Relaxed point defects in TmBiO3 (Ibca)

Each is one defect in a periodic cell, named by the atoms that it adds and removes. Nearby atoms may have rearranged, and its site needn't be the most stable one. Unless it was free, the lattice is the bulk crystal's, which may come from another functional.

One interstitial Bi atom (Bi17O48Tm16, charge +2, atomic moments summing to 0.8 μB), loosely relaxed in r2SCAN:
81
Lattice="0 10.6791 0 10.6837 0 0 0 0 -10.8995" pbc="T T T"
Bi 2.647 5.036 -10.867
Bi 5.285 2.678 -10.514
Bi 10.624 7.999 -10.549
O 6.989 4.094 -9.757
O 3.522 1.276 -9.706
O 9.627 1.608 -9.611
O 1.562 6.612 -9.633
O 3.975 8.883 -9.649
O 9.001 9.371 -9.584
O 6.489 6.922 -9.484
O 1.086 3.712 -9.436
O 1.193 9.486 -9.183
O 9.425 6.522 -9.126
O 6.512 1.167 -9.031
O 4.076 4.117 -9.031
Tm 8.423 3.079 -8.467
Tm 4.607 10.495 -8.432
Tm 2.638 2.65 -8.17
Tm 5.734 5.306 -8.19
Tm 2.589 7.938 -8.218
Tm 7.973 8.034 -8.153
Tm 10.279 10.652 -8.2
Tm 0.397 5.374 -8.139
O 6.359 9.461 -7.535
O 4.153 6.57 -7.232
O 1.247 1.043 -7.073
O 8.836 1.426 -7.089
O 6.716 3.514 -7.098
O 9.45 4.393 -7.105
O 4.156 1.508 -6.997
Bi 6.653 1.187 -6.886
O 3.505 9.395 -6.871
O 1.213 6.909 -6.83
O 9.442 9.157 -6.795
O 6.977 6.61 -6.694
O 1.623 3.96 -6.634
Bi 5.383 8.077 -5.906
Bi 0.018 2.595 -5.671
Bi 2.716 0.317 -5.53
Bi 2.731 5.68 -5.462
Bi 8.013 4.958 -5.424
Bi 0.036 7.917 -5.106
Bi 8.521 10.472 -4.997
Bi 5.247 2.811 -4.719
O 1.642 9.397 -4.267
O 9.009 6.522 -4.214
O 7.015 1.382 -4.063
O 1.264 1.715 -4.053
O 4.198 6.975 -4.071
O 6.718 9.17 -4.097
O 9.508 3.724 -4.004
O 3.616 4.134 -4.005
O 1.278 6.488 -3.771
O 4.217 1.372 -3.492
O 6.489 4.114 -3.478
O 9.556 9.246 -3.479
Tm 0.404 0.007 -2.784
Tm 2.685 8.03 -2.796
Tm 10.342 5.329 -2.714
Tm 7.991 7.913 -2.743
Tm 5.796 10.672 -2.709
Tm 2.657 2.711 -2.623
Tm 8.027 2.679 -2.618
Tm 4.899 5.417 -2.632
O 4.12 9.491 -1.86
O 9.412 1.094 -1.754
O 1.313 4.265 -1.703
O 6.561 6.508 -1.749
O 9.523 6.911 -1.462
O 1.179 9.056 -1.497
O 1.638 1.25 -1.355
O 6.535 1.589 -1.322
O 4.169 3.773 -1.3
O 3.618 6.672 -1.263
O 7.074 9.38 -1.314
O 9.069 4.055 -1.228
Bi 0.043 2.656 -0.375
Bi 5.331 8.006 -0.378
Bi 2.573 10.271 -0.145
Bi 8.026 0.3 -0.045
Bi 8.007 5.74 -0.04

O in place of one Tm atom (Bi16O49Tm15, charge +1, atomic moments summing to 1.7 μB), loosely relaxed in r2SCAN:
80
Lattice="0 10.6791 0 10.6837 0 0 0 0 -10.8995" pbc="T T T"
Bi 8.132 5.652 -10.883
Bi 8.021 0.327 -10.809
Bi 5.348 2.745 -10.664
Bi 0.067 7.978 -10.484
O 3.989 1.217 -9.913
O 0.665 4.064 -9.674
O 4.309 4.687 -9.653
O 7.16 4.132 -9.564
O 9.018 9.395 -9.602
O 9.54 1.566 -9.532
O 1.762 6.606 -9.512
O 6.613 6.995 -9.521
O 4.213 9.082 -9.393
O 6.692 1.129 -9.146
O 1.213 9.422 -9.123
O 9.521 6.609 -9.006
O 1.108 3.367 -8.572
Tm 4.977 0.092 -8.221
Tm 8.053 2.669 -8.214
Tm 5.751 5.379 -8.238
Tm 8.029 8.023 -8.17
Tm 2.699 8.044 -8.138
Tm 10.322 10.629 -8.149
Tm 0.343 5.429 -7.923
O 4.112 6.51 -7.158
O 6.577 9.542 -7.167
O 9.329 4.225 -7.135
O 6.436 3.663 -6.915
O 8.961 1.246 -6.784
O 7.016 6.635 -6.764
O 9.487 9.011 -6.822
O 1.157 0.56 -6.743
O 1.251 7.069 -6.75
O 4.136 1.377 -6.624
O 3.624 9.416 -6.591
O 1.26 4.407 -6.042
Bi 0.006 2.645 -5.771
Bi 5.396 8.027 -5.795
Bi 7.972 4.998 -5.512
Bi 8 10.359 -5.48
Bi 2.725 0.304 -5.444
Bi 2.699 5.773 -5.315
Bi 5.326 2.69 -5.163
Bi 10.675 8.085 -5.116
O 9.1 6.631 -4.302
O 6.902 1.277 -4.242
O 1.326 1.543 -4.196
O 9.478 3.594 -4.155
O 3.645 4.148 -4.157
O 1.903 9.505 -4.155
O 4.21 6.943 -3.993
O 6.548 9.001 -4.008
O 4.021 1.003 -3.843
O 1.363 6.523 -3.698
O 6.558 4.128 -3.635
O 9.47 9.49 -3.636
Tm 10.319 5.293 -2.861
Tm 7.939 2.633 -2.786
Tm 2.674 2.678 -2.779
Tm 5.011 5.312 -2.683
Tm 2.722 8.045 -2.659
Tm 8.085 7.983 -2.706
Tm 0.444 10.628 -2.745
Tm 5.725 10.61 -2.725
O 1.118 3.954 -2.027
O 9.502 1.211 -1.908
O 6.637 6.463 -1.671
O 4.098 9.539 -1.69
O 6.472 1.567 -1.466
O 4.135 3.674 -1.462
O 9.603 6.876 -1.508
O 1.173 9.016 -1.47
O 1.733 1.229 -1.39
O 8.985 4.016 -1.389
O 7.016 9.326 -1.257
O 3.661 6.598 -1.246
Bi 10.63 2.588 -0.612
Bi 5.432 7.972 -0.288
Bi 2.687 5.102 -0.019
Bi 2.747 10.388 -0.008

O in place of one Tm atom (Bi16O49Tm15, charge +3, atomic moments summing to 1.7 μB), loosely relaxed in r2SCAN:
80
Lattice="0 10.6791 0 10.6837 0 0 0 0 -10.8995" pbc="T T T"
Bi 8.063 0.322 -10.848
Bi 5.376 2.713 -10.612
Bi 0.059 7.948 -10.401
O 4.007 1.284 -10.032
O 6.977 3.918 -9.914
O 0.79 3.968 -9.586
O 4.315 4.385 -9.611
O 9.007 9.379 -9.622
O 9.537 1.558 -9.55
O 1.813 6.543 -9.496
O 6.565 6.937 -9.517
O 4.207 9.091 -9.407
O 6.578 1.243 -9.243
O 1.178 9.356 -9.087
O 9.594 6.665 -8.929
O 1.16 3.262 -8.493
Tm 8.061 2.675 -8.251
Tm 4.967 0.079 -8.21
Tm 5.685 5.371 -8.211
Tm 8.016 7.995 -8.176
Tm 2.701 8.034 -8.129
Tm 10.305 10.623 -8.144
Tm 0.381 5.398 -7.907
O 9.321 4.214 -7.238
O 4.097 6.455 -7.183
O 6.567 9.584 -7.206
O 6.476 3.701 -6.978
O 8.867 1.235 -6.857
O 6.996 6.623 -6.77
O 9.433 9.031 -6.807
O 1.103 0.514 -6.688
O 1.286 7.046 -6.724
O 4.135 1.371 -6.622
O 3.634 9.412 -6.593
O 1.197 4.413 -5.967
Bi 0.006 2.629 -5.753
Bi 5.385 8.027 -5.78
Bi 7.999 5.005 -5.569
Bi 7.965 10.38 -5.523
Bi 2.728 0.302 -5.432
Bi 2.689 5.762 -5.287
Bi 5.334 2.697 -5.161
Bi 10.672 8.118 -5.14
O 9.124 6.657 -4.338
O 6.882 1.299 -4.169
O 1.34 1.59 -4.178
O 9.498 3.587 -4.139
O 3.673 4.148 -4.086
O 1.926 9.532 -4.113
O 4.234 6.958 -3.988
O 6.475 9.02 -4.012
O 4.04 1.065 -3.837
O 6.581 4.161 -3.687
O 1.375 6.566 -3.671
O 9.469 9.501 -3.637
Tm 10.347 5.308 -2.899
Tm 7.951 2.686 -2.802
Tm 8.079 8.022 -2.755
Tm 2.693 2.676 -2.748
Tm 5.061 5.325 -2.674
Tm 2.736 8.05 -2.652
Tm 0.425 10.648 -2.749
Tm 5.712 10.637 -2.707
O 1.179 4.018 -1.968
O 9.463 1.218 -1.857
O 4.059 9.606 -1.663
O 6.696 6.435 -1.647
O 9.524 6.849 -1.513
O 1.697 1.256 -1.377
O 4.294 3.616 -1.389
O 9.007 4.062 -1.438
O 1.231 9.095 -1.428
O 6.422 1.703 -1.331
O 7.015 9.373 -1.309
O 3.731 6.595 -1.209
Bi 10.625 2.616 -0.591
Bi 5.427 8.008 -0.247
Bi 8.148 5.661 -0.14
Bi 2.677 10.385 -0.067
Bi 2.713 5.069 -0.004

O in place of one Tm atom (Bi16O49Tm15, charge -1), loosely relaxed in r2SCAN:
80
Lattice="0 10.6791 0 10.6837 0 0 0 0 -10.8995" pbc="T T T"
Bi 2.61 5.087 -10.879
Bi 5.301 2.764 -10.588
Bi 10.66 8.072 -10.621
O 3.94 1.173 -9.903
O 0.895 4.021 -9.749
O 1.613 6.715 -9.676
O 8.927 9.391 -9.623
O 7.145 4.13 -9.546
O 4.194 4.583 -9.514
O 6.5 6.93 -9.533
O 4.089 8.983 -9.475
O 9.571 1.593 -9.439
O 9.388 6.522 -9.241
O 6.668 1.169 -9.147
O 1.131 9.469 -9.105
Tm 0.226 5.382 -8.29
Tm 5.016 10.667 -8.296
Tm 8.036 2.67 -8.197
Tm 5.7 5.361 -8.213
Tm 2.568 8.007 -8.183
Tm 7.949 7.967 -8.219
Tm 10.223 10.58 -8.147
O 6.507 9.369 -7.405
O 9.484 4.163 -7.184
O 4.078 6.58 -7.192
O 6.496 3.702 -6.888
O 1.056 6.843 -6.893
O 9.399 8.943 -6.85
O 8.906 1.253 -6.719
O 6.934 6.637 -6.712
O 3.407 9.437 -6.734
O 0.971 0.583 -6.641
O 4.826 0.886 -6.358
O 2.994 2.589 -6.403
O 1.928 3.542 -6.402
Bi 5.265 8.059 -5.91
Bi 10.638 2.487 -5.76
Bi 2.752 0.428 -5.501
Bi 8.002 4.999 -5.466
Bi 7.86 10.36 -5.476
Bi 2.684 5.692 -5.322
Bi 5.296 2.665 -5.17
Bi 10.675 8.089 -5.202
O 9.116 6.713 -4.301
O 6.989 1.328 -4.175
O 1.962 9.597 -4.186
O 1.259 1.592 -4.139
O 9.509 3.723 -4.082
O 3.646 4.184 -4.051
O 4.134 6.93 -4.112
O 6.464 9.078 -4.015
O 9.417 9.598 -3.853
O 4.041 1.166 -3.764
O 6.655 4.262 -3.651
O 1.312 6.549 -3.686
Tm 0.398 0.04 -2.786
Tm 10.324 5.343 -2.781
Tm 8.019 8.057 -2.771
Tm 5.717 0.041 -2.727
Tm 2.677 2.707 -2.737
Tm 8.007 2.688 -2.739
Tm 4.983 5.353 -2.703
Tm 2.712 8.08 -2.74
O 9.429 1.166 -1.895
O 1.162 4.053 -1.931
O 6.593 6.62 -1.829
O 4.084 9.603 -1.703
O 1.103 9.034 -1.556
O 9.513 6.951 -1.493
O 1.733 1.243 -1.381
O 6.485 1.663 -1.426
O 4.175 3.693 -1.433
O 9.042 4.048 -1.29
O 3.756 6.727 -1.299
O 7.079 9.469 -1.342
Bi 0.028 2.697 -0.392
Bi 5.366 8.038 -0.358
Bi 8.031 0.403 -0.01
Bi 8.002 5.668 -0.041
Bi 2.687 10.381 -0.018

O in place of one Tm atom (Bi16O49Tm15, charge -3), loosely relaxed in r2SCAN:
80
Lattice="0 10.6791 0 10.6837 0 0 0 0 -10.8995" pbc="T T T"
Bi 2.62 5.025 -10.852
Bi 8.054 0.345 -10.839
Bi 8.194 5.642 -10.838
Bi 5.328 2.751 -10.619
Bi 0.072 7.975 -10.434
O 10.681 4.496 -10.002
O 3.985 1.183 -9.902
O 7.157 4.121 -9.597
O 4.318 4.678 -9.614
O 9.014 9.407 -9.6
O 9.537 1.591 -9.51
O 1.77 6.624 -9.54
O 6.644 7.015 -9.518
O 4.248 9.001 -9.471
O 1.114 3.753 -9.292
O 6.725 1.113 -9.177
O 1.212 9.427 -9.092
O 9.517 6.71 -8.899
Tm 5.042 0.031 -8.242
Tm 8.053 2.689 -8.199
Tm 5.793 5.397 -8.233
Tm 2.733 7.994 -8.154
Tm 8.039 8.059 -8.133
Tm 10.305 10.668 -8.141
Tm 0.332 5.365 -8.005
O 4.199 6.555 -7.244
O 6.602 9.523 -7.151
O 9.344 4.199 -7.144
O 1.138 0.799 -6.885
O 6.486 3.725 -6.927
O 8.88 1.214 -6.812
O 1.239 7.04 -6.795
O 9.514 9.08 -6.807
O 3.688 9.359 -6.755
O 4.485 1.345 -6.687
O 7.037 6.663 -6.729
O 1.355 4.204 -6.299
Bi 5.343 7.989 -5.797
Bi 0.032 2.567 -5.735
Bi 2.75 0.29 -5.535
Bi 7.971 4.956 -5.466
Bi 8.003 10.335 -5.462
Bi 2.676 5.659 -5.378
Bi 5.32 2.622 -5.102
Bi 0.02 8.017 -5.073
O 6.986 1.284 -4.205
O 8.994 6.594 -4.184
O 1.703 9.327 -4.168
O 9.458 3.688 -4.09
O 3.638 4.09 -4.091
O 1.187 1.585 -4.044
O 6.535 9.041 -3.976
O 4.277 6.961 -3.923
O 1.293 6.455 -3.704
O 4.203 1.234 -3.597
O 6.591 4.155 -3.583
O 9.46 9.448 -3.595
Tm 7.98 2.653 -2.753
Tm 10.29 5.283 -2.781
Tm 2.683 2.619 -2.746
Tm 4.98 5.286 -2.664
Tm 2.696 7.973 -2.693
Tm 8.049 7.967 -2.686
Tm 0.443 10.62 -2.739
Tm 5.733 10.658 -2.691
O 1.127 3.969 -1.984
O 9.509 1.213 -1.868
O 4.085 9.504 -1.734
O 6.667 6.393 -1.624
O 9.588 6.907 -1.463
O 1.776 1.162 -1.36
O 6.529 1.587 -1.409
O 4.14 3.657 -1.401
O 1.191 8.988 -1.414
O 8.978 4.002 -1.338
O 3.62 6.55 -1.243
O 6.992 9.319 -1.213
Bi 10.674 2.641 -0.501
Bi 5.395 7.923 -0.3
Bi 2.743 10.334 -0.027

O in place of one Tm atom (Bi16O49Tm15, charge -5), loosely relaxed in r2SCAN:
80
Lattice="0 10.6791 0 10.6837 0 0 0 0 -10.8995" pbc="T T T"
Bi 7.96 0.402 -10.836
Bi 2.65 5.028 -10.846
Bi 8.48 5.508 -10.61
Bi 5.076 2.773 -10.52
Bi 0.056 8.033 -10.387
O 4.443 0.753 -10.328
O 10.394 4.493 -9.952
O 4.561 5.708 -10.028
O 3.156 3.27 -9.672
O 9.044 9.454 -9.593
O 7.19 4.164 -9.454
O 6.761 7.084 -9.47
O 9.576 1.665 -9.402
O 1.668 6.564 -9.438
O 4.16 8.871 -9.382
O 6.744 1.133 -8.977
O 1.172 9.371 -8.96
O 9.52 6.761 -8.827
Tm 5.055 10.633 -8.273
Tm 5.827 5.478 -8.245
Tm 10.3 0.014 -8.108
Tm 8.014 2.683 -8.118
Tm 0.288 5.346 -8.058
Tm 2.682 7.937 -8.109
Tm 8.032 8.136 -8.103
O 6.546 9.496 -7.169
O 9.333 4.228 -7.057
O 4.125 6.416 -7.135
O 1.132 0.854 -6.875
O 6.423 3.76 -6.874
O 7.039 6.661 -6.76
O 9.507 9.133 -6.774
O 4.438 1.288 -6.742
O 8.942 1.276 -6.656
O 1.166 6.975 -6.741
O 3.642 9.268 -6.654
O 1.459 4.093 -6.631
Bi 0.052 2.6 -5.764
Bi 5.322 7.969 -5.75
Bi 2.742 0.291 -5.52
Bi 2.624 5.578 -5.478
Bi 7.931 4.965 -5.412
Bi 7.967 10.323 -5.36
Bi 5.314 2.575 -5.104
Bi 10.637 7.998 -5.046
O 3.658 3.993 -4.192
O 1.6 9.356 -4.205
O 7.014 1.234 -4.094
O 9.421 3.715 -4.063
O 8.93 6.609 -4.131
O 4.154 6.931 -4.065
O 1.161 1.576 -4.021
O 6.457 9.05 -3.944
O 1.196 6.463 -3.709
O 4.193 1.202 -3.595
O 6.548 4.089 -3.599
O 9.387 9.523 -3.636
Tm 2.626 7.962 -2.767
Tm 2.67 2.6 -2.74
Tm 7.965 2.647 -2.696
Tm 4.934 5.312 -2.726
Tm 10.264 5.293 -2.744
Tm 0.396 10.648 -2.705
Tm 7.961 7.952 -2.579
Tm 5.706 10.641 -2.563
O 1.118 3.957 -1.987
O 6.529 6.483 -1.798
O 3.977 9.487 -1.812
O 9.502 1.207 -1.736
O 3.538 6.544 -1.453
O 1.848 1.107 -1.389
O 6.517 1.648 -1.369
O 4.135 3.69 -1.443
O 9.561 6.901 -1.424
O 1.118 8.974 -1.446
O 9.026 3.938 -1.295
O 7.085 9.429 -1.213
Bi 0.017 2.713 -0.353
Bi 5.284 7.578 -0.15
Bi 2.787 10.248 -0.127

O in place of one Tm atom (Bi16O49Tm15, charge +2, atomic moments summing to 0.9 μB), loosely relaxed in r2SCAN:
80
Lattice="0 10.6791 0 10.6837 0 0 0 0 -10.8995" pbc="T T T"
Bi 8.108 5.657 -10.888
Bi 8.031 0.319 -10.818
Bi 5.368 2.743 -10.69
Bi 0.055 7.961 -10.478
O 4.02 1.202 -9.958
O 4.325 4.725 -9.67
O 0.828 3.948 -9.611
O 9.031 9.37 -9.621
O 9.56 1.544 -9.529
O 7.174 4.136 -9.538
O 1.774 6.582 -9.468
O 6.585 6.983 -9.509
O 4.206 9.054 -9.371
O 6.707 1.138 -9.161
O 1.205 9.375 -9.072
O 9.549 6.59 -9.008
O 1.134 3.266 -8.47
Tm 4.993 0.086 -8.239
Tm 8.087 2.66 -8.219
Tm 5.759 5.327 -8.221
Tm 8.03 8.001 -8.178
Tm 2.682 8.07 -8.14
Tm 10.336 10.618 -8.146
Tm 0.403 5.399 -7.942
O 6.587 9.537 -7.179
O 9.375 4.23 -7.147
O 6.479 3.617 -6.906
O 4.014 6.293 -6.948
O 8.993 1.252 -6.757
O 7.006 6.616 -6.784
O 9.479 9.002 -6.826
O 1.163 0.547 -6.737
O 4.165 1.349 -6.629
O 1.356 7.029 -6.65
O 3.643 9.395 -6.573
O 1.367 4.434 -6.069
Bi 0.043 2.651 -5.785
Bi 5.432 8.046 -5.789
Bi 7.996 4.99 -5.523
Bi 7.998 10.389 -5.502
Bi 2.73 0.298 -5.442
Bi 2.681 5.812 -5.313
Bi 5.322 2.703 -5.187
Bi 10.635 8.113 -5.096
O 6.873 1.293 -4.265
O 9.083 6.645 -4.29
O 1.32 1.553 -4.194
O 9.487 3.6 -4.167
O 3.586 4.24 -4.189
O 1.878 9.517 -4.154
O 4.086 6.942 -4.097
O 6.482 8.983 -4.014
O 4.005 1.021 -3.841
O 6.548 4.15 -3.662
O 1.364 6.515 -3.742
O 9.445 9.511 -3.658
Tm 10.294 5.298 -2.853
Tm 2.655 2.701 -2.79
Tm 7.929 2.652 -2.805
Tm 0.423 10.662 -2.754
Tm 4.999 5.329 -2.704
Tm 8.063 7.988 -2.698
Tm 5.704 10.632 -2.72
Tm 2.688 8.09 -2.648
O 1.101 3.971 -2.031
O 9.493 1.238 -1.901
O 6.614 6.484 -1.688
O 4.063 9.578 -1.684
O 6.471 1.585 -1.471
O 4.148 3.691 -1.501
O 9.583 6.894 -1.5
O 1.144 9.043 -1.483
O 1.721 1.257 -1.385
O 8.955 4.041 -1.405
O 3.67 6.63 -1.28
O 6.997 9.343 -1.272
Bi 10.616 2.617 -0.61
Bi 5.424 7.979 -0.277
Bi 2.703 5.123 -0.027
Bi 2.731 10.411 -0.024

O in place of one Tm atom (Bi16O49Tm15, charge +4, atomic moments summing to 0.8 μB), loosely relaxed in r2SCAN:
80
Lattice="0 10.6791 0 10.6837 0 0 0 0 -10.8995" pbc="T T T"
Bi 8.066 0.317 -10.858
Bi 5.388 2.714 -10.628
Bi 0.051 7.936 -10.398
O 4.027 1.272 -10.065
O 6.977 3.924 -9.894
O 9.554 1.543 -9.552
O 0.88 3.902 -9.571
O 4.324 4.376 -9.624
O 9.03 9.352 -9.648
O 6.523 6.922 -9.495
O 1.865 6.515 -9.444
O 4.199 9.074 -9.383
O 6.591 1.246 -9.248
O 1.179 9.307 -9.034
O 9.629 6.655 -8.91
O 1.169 3.195 -8.455
Tm 8.091 2.672 -8.259
Tm 4.975 0.086 -8.221
Tm 5.674 5.32 -8.174
Tm 8.017 7.976 -8.183
Tm 2.692 8.058 -8.121
Tm 10.319 10.616 -8.147
Tm 0.439 5.372 -7.924
O 9.37 4.208 -7.238
O 6.575 9.583 -7.217
O 6.505 3.665 -6.978
O 4.025 6.224 -6.96
O 8.91 1.253 -6.832
O 6.991 6.605 -6.785
O 9.426 9.036 -6.813
O 1.112 0.515 -6.685
O 4.154 1.359 -6.622
O 1.389 7.001 -6.629
O 3.648 9.396 -6.569
O 1.349 4.4 -6.019
Bi 0.039 2.64 -5.775
Bi 5.413 8.051 -5.781
Bi 8.019 5.005 -5.573
Bi 7.965 10.408 -5.544
Bi 2.734 0.303 -5.429
Bi 2.682 5.791 -5.284
Bi 5.329 2.706 -5.187
Bi 10.635 8.14 -5.119
O 9.106 6.67 -4.32
O 6.857 1.316 -4.197
O 1.332 1.597 -4.177
O 9.521 3.597 -4.151
O 3.611 4.228 -4.133
O 4.116 6.936 -4.092
O 1.898 9.543 -4.118
O 6.414 9 -4.011
O 4.021 1.09 -3.831
O 6.569 4.181 -3.708
O 1.374 6.545 -3.717
O 9.459 9.513 -3.661
Tm 10.324 5.316 -2.888
Tm 0.407 0.001 -2.755
Tm 2.67 2.703 -2.759
Tm 7.947 2.7 -2.826
Tm 5.053 5.336 -2.687
Tm 8.059 8.031 -2.744
Tm 5.693 10.656 -2.709
Tm 2.703 8.085 -2.645
O 1.165 4.042 -1.954
O 9.452 1.24 -1.855
O 6.675 6.45 -1.658
O 4.033 9.626 -1.664
O 8.974 4.085 -1.45
O 9.509 6.875 -1.502
O 1.686 1.288 -1.371
O 4.306 3.632 -1.424
O 1.207 9.12 -1.439
O 6.431 1.715 -1.344
O 7 9.393 -1.322
O 3.736 6.625 -1.235
Bi 10.609 2.64 -0.585
Bi 5.414 8.017 -0.231
Bi 8.118 5.669 -0.143
Bi 2.659 10.411 -0.079
Bi 2.729 5.08 -0.011

O in place of one Tm atom (Bi16O49Tm15, charge -2, atomic moments summing to 0.9 μB), relaxed in r2SCAN:
80
Lattice="0 10.6791 0 10.6837 0 0 0 0 -10.8995" pbc="T T T"
Bi 8.038 0.344 -10.821
Bi 2.614 5.039 -10.846
Bi 8.196 5.636 -10.844
Bi 5.328 2.748 -10.627
Bi 0.064 7.977 -10.428
O 10.675 4.495 -10.008
O 3.986 1.178 -9.909
O 7.147 4.119 -9.592
O 4.313 4.678 -9.617
O 9 9.421 -9.584
O 9.536 1.588 -9.508
O 1.769 6.635 -9.539
O 6.639 7.003 -9.511
O 4.249 9.022 -9.424
O 1.122 3.771 -9.305
O 6.703 1.117 -9.153
O 1.202 9.425 -9.088
O 9.518 6.726 -8.908
Tm 5.008 0.047 -8.229
Tm 8.054 2.685 -8.206
Tm 5.778 5.396 -8.233
Tm 2.717 8.008 -8.136
Tm 8.019 8.063 -8.134
Tm 10.3 10.653 -8.134
Tm 0.326 5.372 -8.012
O 4.185 6.564 -7.239
O 9.346 4.188 -7.137
O 6.584 9.545 -7.14
O 6.464 3.707 -6.92
O 1.135 0.73 -6.818
O 8.891 1.217 -6.808
O 1.231 7.03 -6.789
O 9.504 9.057 -6.801
O 4.322 1.364 -6.655
O 7.025 6.661 -6.726
O 3.645 9.385 -6.688
O 1.34 4.22 -6.298
Bi 5.346 7.986 -5.783
Bi 0.014 2.596 -5.737
Bi 2.733 0.298 -5.477
Bi 7.974 4.974 -5.472
Bi 8.009 10.336 -5.458
Bi 2.676 5.661 -5.376
Bi 5.334 2.643 -5.113
Bi 0.024 8.029 -5.087
O 6.977 1.271 -4.195
O 9.037 6.607 -4.221
O 1.792 9.391 -4.177
O 1.267 1.548 -4.104
O 9.467 3.682 -4.1
O 3.68 4.068 -4.116
O 6.549 9.023 -3.976
O 4.283 6.953 -3.925
O 4.142 1.13 -3.714
O 1.311 6.48 -3.695
O 6.593 4.143 -3.603
O 9.481 9.449 -3.6
Tm 7.982 2.64 -2.753
Tm 10.307 5.288 -2.788
Tm 2.701 2.626 -2.744
Tm 4.998 5.293 -2.662
Tm 2.721 7.974 -2.68
Tm 8.068 7.97 -2.688
Tm 0.448 10.621 -2.725
Tm 5.743 10.63 -2.695
O 1.128 3.934 -2.033
O 9.519 1.213 -1.871
O 4.097 9.512 -1.717
O 6.672 6.402 -1.618
O 9.589 6.895 -1.469
O 1.797 1.16 -1.377
O 6.505 1.585 -1.426
O 4.146 3.651 -1.419
O 1.2 8.998 -1.441
O 8.982 3.998 -1.344
O 3.647 6.563 -1.233
O 7.011 9.32 -1.223
Bi 10.672 2.641 -0.504
Bi 5.412 7.931 -0.285
Bi 2.752 10.339 -0.036

O in place of one Tm atom (Bi16O49Tm15, charge -4, atomic moments summing to 0.9 μB), loosely relaxed in r2SCAN:
80
Lattice="0 10.6791 0 10.6837 0 0 0 0 -10.8995" pbc="T T T"
Bi 7.991 0.39 -10.81
Bi 5.112 2.751 -10.575
Bi 8.489 5.479 -10.614
Bi 0.034 8.043 -10.411
O 4.373 0.784 -10.285
O 4.557 5.64 -10.021
O 2.811 3.184 -9.938
O 10.382 4.467 -9.934
O 9.038 9.459 -9.581
O 7.182 4.132 -9.477
O 1.689 6.521 -9.539
O 6.752 7.088 -9.463
O 9.603 1.655 -9.393
O 4.18 8.859 -9.402
O 6.739 1.133 -9.005
O 1.164 9.338 -8.956
O 9.528 6.763 -8.842
Tm 5.051 10.62 -8.268
Tm 5.846 5.469 -8.233
Tm 8.016 2.679 -8.109
Tm 0.29 5.333 -8.063
Tm 2.691 7.917 -8.14
Tm 8.034 8.128 -8.089
Tm 10.31 10.674 -8.084
O 6.541 9.486 -7.17
O 9.337 4.237 -7.062
O 4.135 6.413 -7.148
O 1.146 0.839 -6.857
O 6.433 3.761 -6.874
O 4.424 1.303 -6.751
O 1.189 6.952 -6.783
O 9.494 9.128 -6.76
O 8.939 1.269 -6.656
O 7.04 6.661 -6.737
O 3.62 9.278 -6.694
O 1.471 4.083 -6.636
Bi 0.053 2.599 -5.753
Bi 5.321 7.982 -5.759
Bi 2.751 0.283 -5.529
Bi 2.635 5.584 -5.487
Bi 7.953 4.968 -5.4
Bi 7.964 10.337 -5.343
Bi 5.339 2.563 -5.078
Bi 10.63 7.994 -5.063
O 3.689 3.984 -4.205
O 1.58 9.359 -4.22
O 8.937 6.606 -4.108
O 7.044 1.218 -4.013
O 1.17 1.648 -4.007
O 9.454 3.72 -4.034
O 4.158 6.946 -4.046
O 6.442 9.056 -3.932
O 1.202 6.458 -3.73
O 9.384 9.511 -3.665
O 4.21 1.234 -3.553
O 6.571 4.093 -3.594
Tm 4.964 5.318 -2.756
Tm 2.599 7.982 -2.793
Tm 2.693 2.613 -2.724
Tm 7.993 2.658 -2.663
Tm 10.288 5.312 -2.721
Tm 0.382 10.676 -2.727
Tm 7.955 7.957 -2.578
Tm 5.702 10.649 -2.547
O 1.243 4.103 -1.828
O 6.521 6.494 -1.8
O 3.971 9.478 -1.803
O 9.49 1.194 -1.728
O 3.448 6.507 -1.452
O 1.092 8.988 -1.47
O 1.86 1.091 -1.426
O 4.171 3.734 -1.436
O 9.555 6.906 -1.416
O 6.452 1.733 -1.275
O 9.085 3.938 -1.287
O 7.056 9.432 -1.187
Bi 0.056 2.699 -0.276
Bi 5.306 7.579 -0.117
Bi 2.754 10.239 -0.148
Bi 2.679 5.046 -0.03
